Relaxed crystal structures

LaAu2In4 (Pnma), relaxed in BEEF-vdW:
{"group": "Pnma", "cell": {"a": 19.014, "b": 4.846, "c": 7.569}, "sites": [["La", "4c", 0.1403, 0.25, 0.022], ["Au", "4c", 0.2189, 0.25, 0.5286], ["Au", "4c", 0.4612, 0.25, 0.7349], ["In", "4c", 0.068, 0.25, 0.4923], ["In", "4c", 0.3112, 0.25, 0.2286], ["In", "4c", 0.3152, 0.25, 0.822], ["In", "4c", 0.4648, 0.25, 0.3457]]}
